Relaxed structures: MgS0.5Se0.5/In0.9375Al0.0625As0.5P0.5 on InP(110)

Each layer is strained to the substrate's lattice, and an alloy is one quasirandom cell.

Bulk MgS0.5Se0.5, strained in its (110) plane (16 Mg, 8 S and 8 Se atoms), relaxed in r2SCAN+rVV10:
32
Lattice="8.3226 0 0 0 11.77 0 0 0 8.0779" pbc="T T T"
Mg 0 5.793 0.931
Mg 4.098 11.752 0.944
Mg 0.068 0.065 0.992
S 2.058 4.395 0.982
S 6.265 4.387 0.98
Mg 4.162 5.719 1.032
S 2.058 10.35 1.007
Se 6.269 10.354 0.966
S 0.022 1.53 2.991
Se 4.14 1.524 3.006
Mg 6.306 2.93 2.953
Mg 2.016 2.998 3.012
Se 0.023 7.328 3.002
Se 4.141 7.331 3.026
Mg 6.245 8.817 3.01
Mg 2.08 8.884 2.991
Mg 0.001 0.144 5.035
Mg 4.162 0.068 5.126
S 2.055 4.386 5.063
Se 6.261 4.382 5.074
Mg 4.092 5.791 5.074
Mg 0.061 5.86 5.112
Se 2.057 10.36 5.09
Se 6.267 10.356 5.062
S 0.028 1.53 7.081
S 4.135 1.527 7.1
Mg 6.243 2.842 7.136
Mg 2.08 2.939 7.067
S 0.025 7.329 7.084
Se 4.134 7.332 7.111
Mg 6.306 8.727 7.054
Mg 2.011 8.819 7.153

A superlattice of the two layers (2 Al, 16 As, 30 In, 32 Mg, 16 P, 16 S and 16 Se atoms), relaxed in r2SCAN:
128
Lattice="8.3226 0 0 0 11.77 0 0 0 33.1456" pbc="T T T"
S 6.238 4.305 0.852
Mg 4.159 5.731 0.921
S 2.079 4.377 1.038
Mg 8.32 5.701 0.998
S 2.077 10.317 1.012
Se 6.248 10.309 1.038
Mg 4.102 11.733 0.994
Mg 0.063 0.002 1.073
Mg 6.302 2.837 2.886
Mg 2.082 8.789 2.949
S 0.024 1.474 3.048
Mg 2.016 2.93 3.039
Se 0.02 7.249 3.045
Se 4.14 7.246 2.99
Mg 6.239 8.709 3.036
Se 4.133 1.476 3.054
Se 6.265 4.31 5.005
Mg 4.093 5.71 5.036
Se 2.056 10.276 5.048
Mg 0.002 0.06 5.066
S 2.057 4.317 5.076
Mg 0.068 5.778 5.136
Se 6.265 10.283 5.058
Mg 4.158 11.755 5.134
S 0.02 1.462 7.088
S 4.141 1.459 7.096
Mg 6.243 2.794 7.094
Mg 2.079 2.853 7.064
S 0.019 7.256 7.097
Se 4.142 7.262 7.069
Mg 2.01 8.734 7.108
Mg 6.312 8.67 7.056
S 2.059 4.327 9.039
S 6.263 4.317 9.032
Mg 0 5.72 9.023
S 2.059 10.279 9.028
Se 6.262 10.284 9.046
Mg 4.092 11.692 9.021
Mg 4.162 5.653 9.066
Mg 0.068 11.755 9.067
S 0.021 1.459 11.05
Mg 6.309 2.855 11.009
Mg 2.079 8.803 10.993
Se 4.139 1.46 11.081
Mg 2.011 2.92 11.056
Se 4.137 7.249 11.078
Se 0.023 7.253 11.089
Mg 6.241 8.73 11.076
Mg 8.317 0.063 13.084
S 2.054 4.307 13.087
Se 6.266 4.308 13.121
Mg 4.096 5.683 13.113
Se 2.056 10.302 13.071
Se 6.266 10.296 13.097
Mg 0.064 5.762 13.188
Mg 4.165 11.757 13.191
S 8.321 1.481 15.106
Mg 2.079 2.838 15.067
S 0.003 7.278 15.133
Se 4.159 7.301 15.103
Mg 2.008 8.719 15.088
Mg 6.316 8.707 15.094
S 4.163 1.483 15.152
Mg 6.244 2.849 15.236
As 2.084 4.394 17.129
As 2.089 10.264 17.138
As 6.235 10.271 17.134
P 6.239 4.415 17.232
In 0.004 0.014 17.261
In 4.159 0.039 17.313
In 8.292 5.877 17.337
In 4.192 5.874 17.375
P 4.181 1.573 19.335
As 8.311 1.569 19.347
In 2.124 3.057 19.367
In 6.207 3.102 19.41
P 4.18 7.407 19.398
P 8.303 7.406 19.36
In 2.08 8.863 19.35
In 6.242 8.909 19.363
In 4.222 0.136 21.434
P 2.097 4.51 21.448
In 8.304 5.913 21.436
In 8.258 0.079 21.49
In 4.182 5.961 21.508
As 2.097 10.388 21.483
P 6.222 10.352 21.456
P 6.228 4.432 21.606
In 2.08 3.08 23.548
In 6.198 8.923 23.549
As 4.279 1.663 23.577
As 8.202 1.665 23.583
Al 6.238 3.139 23.62
P 4.178 7.406 23.601
As 8.314 7.41 23.58
In 2.132 8.887 23.613
P 6.227 4.421 25.648
In 8.307 0.129 25.706
In 4.18 0.176 25.744
As 2.092 4.501 25.744
In 4.224 5.992 25.716
In 8.256 5.952 25.749
As 6.227 10.349 25.737
As 2.097 10.379 25.749
P 4.182 1.572 27.86
As 8.311 1.56 27.884
In 2.127 3.04 27.914
In 6.206 3.088 27.857
P 4.188 7.381 27.861
P 8.295 7.382 27.857
In 2.081 8.826 27.87
In 6.241 8.879 27.9
In 4.225 0.15 29.961
In 8.257 0.095 30.045
P 2.095 4.523 29.977
In 8.302 5.931 29.951
In 4.184 5.972 29.992
As 2.096 10.391 29.987
P 6.224 10.351 29.973
P 6.23 4.432 30.056
In 2.077 2.975 31.981
Al 6.243 3.05 32.008
In 2.117 8.797 32.039
In 6.206 8.801 31.972
As 4.283 1.596 32.14
P 4.166 7.333 32.137
As 8.2 1.597 32.187
As 8.318 7.318 32.159
